Relaxed structures from a DFT study of CH3F adsorbed on Ni/Si-terminated NiSi(111)

They can include metastable forms and reference structures, such as a clean host or a free molecule. Learned potentials proposed many of the starting structures, and made any amorphous part.

A slab (CFH3Ni42Si48), relaxed in rev-vdW-DF2 with the first 51 atoms held:
95
Lattice="12.2077 0 0 -3.6401 9.4845 0 0 0 25" pbc="T T F"
Si 10.925 0.632 6
Si 5.643 3.794 6
Si 0.36 6.955 6
Ni 10.224 2.833 6.214
Ni 4.942 5.995 6.214
Ni -0.341 9.156 6.214
Si 5.426 0.475 6.349
Si 0.144 3.637 6.349
Si 7.069 6.798 6.349
Si 1.746 1.488 6.425
Si 8.671 4.65 6.425
Si 3.389 7.811 6.425
Ni 3.874 2.291 6.56
Ni -1.409 5.453 6.56
Ni 5.516 8.614 6.56
Si 8.455 1.331 6.774
Si 3.172 4.492 6.774
Si -2.11 7.654 6.774
Ni 6.365 2.25 7.511
Ni 1.083 5.412 7.511
Ni 8.008 8.573 7.511
Ni -0.119 1.743 7.78
Ni 6.806 4.905 7.78
Ni 1.523 8.066 7.78
Si 9.998 2.662 8.517
Si 4.716 5.824 8.517
Si -0.567 8.985 8.517
Ni 2.372 1.702 8.731
Ni 9.297 4.863 8.731
Ni 4.015 8.025 8.731
Si 6.102 0.357 8.942
Si 4.499 2.505 8.866
Si 0.82 3.518 8.942
Si -0.783 5.667 8.866
Si 7.745 6.68 8.942
Si 6.142 8.828 8.866
Ni 8.229 1.16 9.077
Ni 2.947 4.321 9.077
Ni -2.336 7.483 9.077
Si 0.603 0.2 9.291
Si 7.528 3.361 9.291
Si 2.246 6.522 9.291
Ni 10.721 1.119 10.028
Ni 5.438 4.28 10.028
Ni 0.156 7.441 10.028
Ni 4.236 0.612 10.296
Ni -1.046 3.773 10.296
Ni 5.879 6.934 10.296
Si 2.147 1.531 11.033
Si 9.072 4.692 11.033
Si 3.789 7.854 11.033
Ni 6.72 0.558 11.235
Ni 1.443 3.716 11.22
Ni 8.367 6.877 11.227
Si 8.86 1.341 11.413
Si 3.578 4.506 11.413
Si -1.703 7.664 11.417
Si 5.17 2.372 11.482
Si -0.112 5.525 11.492
Si 6.816 8.687 11.489
Ni 0.381 0.003 11.572
Ni 7.307 3.166 11.575
Ni 2.023 6.325 11.573
Si -0.317 2.224 11.792
Si 6.607 5.387 11.795
Si 1.327 8.545 11.791
Ni 9.767 3.137 12.541
Ni 4.482 6.299 12.545
Ni -0.808 9.461 12.55
Ni 3.285 2.619 12.855
Ni -1.998 5.776 12.86
Ni 4.933 8.934 12.857
Si 6.566 0.275 13.644
Si 1.267 3.457 13.616
Si 8.197 6.618 13.633
Ni 5.728 2.522 13.714
Ni 0.434 5.689 13.723
Ni 7.359 8.85 13.721
Si 0.924 0.039 13.94
Si 7.863 3.207 13.936
Si 2.57 6.364 13.935
Si 9.499 1.245 14.028
Ni -0.5 1.865 13.983
Si 4.218 4.406 14.028
Ni 6.428 5.025 13.987
Si -1.073 7.565 14.038
Ni 1.137 8.187 13.985
Si 4.214 0.907 14.182
Si -1.087 4.068 14.243
Si 5.841 7.228 14.239
F 2.669 1.165 16.609
H 2.905 3.19 16.737
H 1.207 2.575 16.802
C 2.243 2.404 17.129
H 2.307 2.352 18.223

A slab (CFH3Ni42Si48), relaxed in rev-vdW-DF2 with the first 51 atoms held:
95
Lattice="12.2077 0 0 -3.6401 9.4845 0 0 0 25" pbc="T T F"
Si 10.925 0.632 6
Si 5.643 3.794 6
Si 0.36 6.955 6
Ni 10.224 2.833 6.214
Ni 4.942 5.995 6.214
Ni -0.341 9.156 6.214
Si 5.426 0.475 6.349
Si 0.144 3.637 6.349
Si 7.069 6.798 6.349
Si 1.746 1.488 6.425
Si 8.671 4.65 6.425
Si 3.389 7.811 6.425
Ni 3.874 2.291 6.56
Ni -1.409 5.453 6.56
Ni 5.516 8.614 6.56
Si 8.455 1.331 6.774
Si 3.172 4.492 6.774
Si -2.11 7.654 6.774
Ni 6.365 2.25 7.511
Ni 1.083 5.412 7.511
Ni 8.008 8.573 7.511
Ni -0.119 1.743 7.78
Ni 6.806 4.905 7.78
Ni 1.523 8.066 7.78
Si 9.998 2.662 8.517
Si 4.716 5.824 8.517
Si -0.567 8.985 8.517
Ni 2.372 1.702 8.731
Ni 9.297 4.863 8.731
Ni 4.015 8.025 8.731
Si 6.102 0.357 8.942
Si 4.499 2.505 8.866
Si 0.82 3.518 8.942
Si -0.783 5.667 8.866
Si 7.745 6.68 8.942
Si 6.142 8.828 8.866
Ni 8.229 1.16 9.077
Ni 2.947 4.321 9.077
Ni -2.336 7.483 9.077
Si 0.603 0.2 9.291
Si 7.528 3.361 9.291
Si 2.246 6.522 9.291
Ni 10.721 1.119 10.028
Ni 5.438 4.28 10.028
Ni 0.156 7.441 10.028
Ni 4.236 0.612 10.296
Ni -1.046 3.773 10.296
Ni 5.879 6.934 10.296
Si 2.147 1.531 11.033
Si 9.072 4.692 11.033
Si 3.789 7.854 11.033
Ni 6.72 0.558 11.236
Ni 1.443 3.716 11.22
Ni 8.367 6.877 11.227
Si 8.86 1.341 11.414
Si 3.578 4.506 11.413
Si -1.703 7.664 11.417
Si 5.17 2.372 11.482
Si -0.112 5.525 11.492
Si 6.816 8.687 11.489
Ni 0.381 0.003 11.572
Ni 7.307 3.166 11.574
Ni 2.023 6.325 11.573
Si -0.317 2.224 11.791
Si 6.607 5.387 11.795
Si 1.327 8.545 11.791
Ni 9.767 3.137 12.54
Ni 4.482 6.299 12.545
Ni -0.808 9.461 12.55
Ni 3.286 2.619 12.855
Ni -1.998 5.776 12.86
Ni 4.933 8.934 12.857
Si 6.566 0.275 13.644
Si 1.266 3.457 13.616
Si 8.197 6.618 13.633
Ni 5.728 2.522 13.714
Ni 0.434 5.689 13.722
Ni 7.359 8.85 13.721
Si 0.924 0.039 13.939
Si 7.863 3.206 13.935
Si 2.57 6.364 13.935
Si 9.499 1.245 14.028
Ni -0.5 1.865 13.983
Si 4.218 4.406 14.028
Ni 6.429 5.025 13.987
Si -1.073 7.565 14.038
Ni 1.137 8.187 13.985
Si 4.214 0.907 14.182
Si -1.087 4.068 14.242
Si 5.841 7.228 14.239
F 2.671 1.168 16.61
H 2.857 3.199 16.732
H 1.175 2.541 16.808
C 2.217 2.398 17.129
H 2.288 2.35 18.223

A slab (CFH3Ni42Si48), relaxed in rev-vdW-DF2 with the first 51 atoms held:
95
Lattice="12.2077 0 0 -3.6401 9.4845 0 0 0 25" pbc="T T F"
Si 10.925 0.632 6
Si 5.643 3.794 6
Si 0.36 6.955 6
Ni 10.224 2.833 6.214
Ni 4.942 5.995 6.214
Ni -0.341 9.156 6.214
Si 5.426 0.475 6.349
Si 0.144 3.637 6.349
Si 7.069 6.798 6.349
Si 1.746 1.488 6.425
Si 8.671 4.65 6.425
Si 3.389 7.811 6.425
Ni 3.874 2.291 6.56
Ni -1.409 5.453 6.56
Ni 5.516 8.614 6.56
Si 8.455 1.331 6.774
Si 3.172 4.492 6.774
Si -2.11 7.654 6.774
Ni 6.365 2.25 7.511
Ni 1.083 5.412 7.511
Ni 8.008 8.573 7.511
Ni -0.119 1.743 7.78
Ni 6.806 4.905 7.78
Ni 1.523 8.066 7.78
Si 9.998 2.662 8.517
Si 4.716 5.824 8.517
Si -0.567 8.985 8.517
Ni 2.372 1.702 8.731
Ni 9.297 4.863 8.731
Ni 4.015 8.025 8.731
Si 6.102 0.357 8.942
Si 4.499 2.505 8.866
Si 0.82 3.518 8.942
Si -0.783 5.667 8.866
Si 7.745 6.68 8.942
Si 6.142 8.828 8.866
Ni 8.229 1.16 9.077
Ni 2.947 4.321 9.077
Ni -2.336 7.483 9.077
Si 0.603 0.2 9.291
Si 7.528 3.361 9.291
Si 2.246 6.522 9.291
Ni 10.721 1.119 10.028
Ni 5.438 4.28 10.028
Ni 0.156 7.441 10.028
Ni 4.236 0.612 10.296
Ni -1.046 3.773 10.296
Ni 5.879 6.934 10.296
Si 2.147 1.531 11.033
Si 9.072 4.692 11.033
Si 3.789 7.854 11.033
Ni 6.721 0.557 11.235
Ni 1.441 3.716 11.227
Ni 8.367 6.877 11.227
Si 8.86 1.342 11.414
Si 3.578 4.507 11.412
Si -1.703 7.663 11.417
Si 5.172 2.372 11.478
Si -0.112 5.526 11.491
Si 6.814 8.686 11.489
Ni 0.38 0.002 11.569
Ni 7.308 3.166 11.573
Ni 2.023 6.325 11.572
Si -0.317 2.224 11.794
Si 6.606 5.386 11.795
Si 1.326 8.545 11.796
Ni 9.767 3.137 12.542
Ni 4.481 6.299 12.546
Ni -0.806 9.46 12.546
Ni 3.287 2.619 12.848
Ni -1.997 5.777 12.861
Ni 4.931 8.935 12.857
Si 6.565 0.28 13.643
Si 1.276 3.449 13.637
Si 8.195 6.615 13.633
Ni 5.727 2.523 13.707
Ni 0.439 5.687 13.719
Ni 7.358 8.848 13.719
Si 0.922 0.041 13.923
Si 7.86 3.207 13.935
Si 2.572 6.369 13.933
Si 9.497 1.245 14.03
Ni -0.501 1.865 13.987
Si 4.213 4.4 14.032
Ni 6.424 5.024 13.987
Si -1.07 7.565 14.037
Ni 1.137 8.191 13.994
Si 4.211 0.912 14.188
Si -1.082 4.068 14.236
Si 5.84 7.228 14.239
F 2.835 1.754 16.591
H 1.127 0.819 17.194
H -1.01 9.3 17.194
C 2.203 0.804 17.416
H 2.392 1.082 18.461

A slab (CFH3Ni42Si48), relaxed in rev-vdW-DF2 with the first 51 atoms held:
95
Lattice="12.2077 0 0 -3.6401 9.4845 0 0 0 25" pbc="T T F"
Si 10.925 0.632 6
Si 5.643 3.794 6
Si 0.36 6.955 6
Ni 10.224 2.833 6.214
Ni 4.942 5.995 6.214
Ni -0.341 9.156 6.214
Si 5.426 0.475 6.349
Si 0.144 3.637 6.349
Si 7.069 6.798 6.349
Si 1.746 1.488 6.425
Si 8.671 4.65 6.425
Si 3.389 7.811 6.425
Ni 3.874 2.291 6.56
Ni -1.409 5.453 6.56
Ni 5.516 8.614 6.56
Si 8.455 1.331 6.774
Si 3.172 4.492 6.774
Si -2.11 7.654 6.774
Ni 6.365 2.25 7.511
Ni 1.083 5.412 7.511
Ni 8.008 8.573 7.511
Ni -0.119 1.743 7.78
Ni 6.806 4.905 7.78
Ni 1.523 8.066 7.78
Si 9.998 2.662 8.517
Si 4.716 5.824 8.517
Si -0.567 8.985 8.517
Ni 2.372 1.702 8.731
Ni 9.297 4.863 8.731
Ni 4.015 8.025 8.731
Si 6.102 0.357 8.942
Si 4.499 2.505 8.866
Si 0.82 3.518 8.942
Si -0.783 5.667 8.866
Si 7.745 6.68 8.942
Si 6.142 8.828 8.866
Ni 8.229 1.16 9.077
Ni 2.947 4.321 9.077
Ni -2.336 7.483 9.077
Si 0.603 0.2 9.291
Si 7.528 3.361 9.291
Si 2.246 6.522 9.291
Ni 10.721 1.119 10.028
Ni 5.438 4.28 10.028
Ni 0.156 7.441 10.028
Ni 4.236 0.612 10.296
Ni -1.046 3.773 10.296
Ni 5.879 6.934 10.296
Si 2.147 1.531 11.033
Si 9.072 4.692 11.033
Si 3.789 7.854 11.033
Ni 6.726 0.554 11.22
Ni 1.442 3.716 11.227
Ni 8.363 6.881 11.235
Si 8.86 1.345 11.413
Si 3.579 4.502 11.417
Si -1.705 7.665 11.413
Si 5.171 2.363 11.492
Si -0.109 5.525 11.489
Si 6.813 8.694 11.482
Ni 0.382 0.004 11.574
Ni 7.305 3.164 11.573
Ni 2.024 6.326 11.572
Si -0.318 2.225 11.795
Si 6.609 5.383 11.791
Si 1.326 8.547 11.792
Ni 9.765 3.138 12.545
Ni -0.799 9.46 12.541
Ni 4.474 6.3 12.55
Ni 3.285 2.615 12.86
Ni -1.992 5.773 12.857
Ni 4.928 8.942 12.855
Si 6.549 0.295 13.616
Si 1.272 3.457 13.633
Si 8.209 6.599 13.644
Ni 5.717 2.528 13.722
Ni 0.434 5.689 13.721
Ni 7.37 8.845 13.714
Si 0.938 0.045 13.935
Si 7.853 3.203 13.935
Si 2.567 6.362 13.939
Si 9.501 1.245 14.028
Ni -0.497 1.864 13.988
Si 4.209 4.404 14.038
Ni 6.42 5.026 13.985
Si -1.066 7.568 14.028
Ni 1.142 8.189 13.983
Si 4.195 0.907 14.242
Si -1.084 4.067 14.239
Si 5.856 7.23 14.183
F 4.297 7.485 16.613
H 8.155 0.026 16.751
H 2.822 8.881 16.8
C 3.856 8.718 17.134
H 3.911 8.662 18.229

A slab (CFH3Ni42Si48), relaxed in rev-vdW-DF2 with the first 51 atoms held:
95
Lattice="12.2077 0 0 -3.6401 9.4845 0 0 0 25" pbc="T T F"
Si 10.925 0.632 6
Si 5.643 3.794 6
Si 0.36 6.955 6
Ni 10.224 2.833 6.214
Ni 4.942 5.995 6.214
Ni -0.341 9.156 6.214
Si 5.426 0.475 6.349
Si 0.144 3.637 6.349
Si 7.069 6.798 6.349
Si 1.746 1.488 6.425
Si 8.671 4.65 6.425
Si 3.389 7.811 6.425
Ni 3.874 2.291 6.56
Ni -1.409 5.453 6.56
Ni 5.516 8.614 6.56
Si 8.455 1.331 6.774
Si 3.172 4.492 6.774
Si -2.11 7.654 6.774
Ni 6.365 2.25 7.511
Ni 1.083 5.412 7.511
Ni 8.008 8.573 7.511
Ni -0.119 1.743 7.78
Ni 6.806 4.905 7.78
Ni 1.523 8.066 7.78
Si 9.998 2.662 8.517
Si 4.716 5.824 8.517
Si -0.567 8.985 8.517
Ni 2.372 1.702 8.731
Ni 9.297 4.863 8.731
Ni 4.015 8.025 8.731
Si 6.102 0.357 8.942
Si 4.499 2.505 8.866
Si 0.82 3.518 8.942
Si -0.783 5.667 8.866
Si 7.745 6.68 8.942
Si 6.142 8.828 8.866
Ni 8.229 1.16 9.077
Ni 2.947 4.321 9.077
Ni -2.336 7.483 9.077
Si 0.603 0.2 9.291
Si 7.528 3.361 9.291
Si 2.246 6.522 9.291
Ni 10.721 1.119 10.028
Ni 5.438 4.28 10.028
Ni 0.156 7.441 10.028
Ni 4.236 0.612 10.296
Ni -1.046 3.773 10.296
Ni 5.879 6.934 10.296
Si 2.147 1.531 11.033
Si 9.072 4.692 11.033
Si 3.789 7.854 11.033
Ni 6.725 0.554 11.227
Ni 1.438 3.72 11.236
Ni 8.368 6.877 11.22
Si 8.862 1.341 11.417
Si 3.577 4.503 11.413
Si -1.705 7.668 11.412
Si 5.173 2.364 11.489
Si -0.112 5.533 11.482
Si 6.813 8.686 11.492
Ni 0.38 0.002 11.573
Ni 7.306 3.165 11.572
Ni 2.025 6.327 11.575
Si -0.316 2.222 11.791
Si 6.608 5.386 11.792
Si 1.325 8.548 11.795
Ni 9.757 3.138 12.55
Ni 4.484 6.299 12.541
Ni -0.801 9.461 12.545
Ni 3.29 2.611 12.857
Ni -1.997 5.781 12.855
Ni 4.927 8.938 12.86
Si 6.555 0.295 13.633
Si 1.284 3.436 13.644
Si 8.192 6.618 13.616
Ni 5.716 2.527 13.721
Ni 0.445 5.683 13.714
Ni 7.359 8.851 13.722
Si 0.928 0.041 13.935
Si 7.849 3.2 13.94
Si 2.58 6.368 13.936
Si 9.492 1.242 14.038
Ni -0.505 1.864 13.985
Si 4.216 4.406 14.028
Ni 6.425 5.027 13.983
Si -1.064 7.567 14.027
Ni 1.146 8.186 13.988
Si 4.198 0.905 14.239
Si -1.069 4.068 14.182
Si 5.838 7.23 14.242
F 9.6 4.335 16.61
H 8.156 5.767 16.778
H -2.343 6.355 16.761
C 9.18 5.577 17.128
H 9.215 5.516 18.224
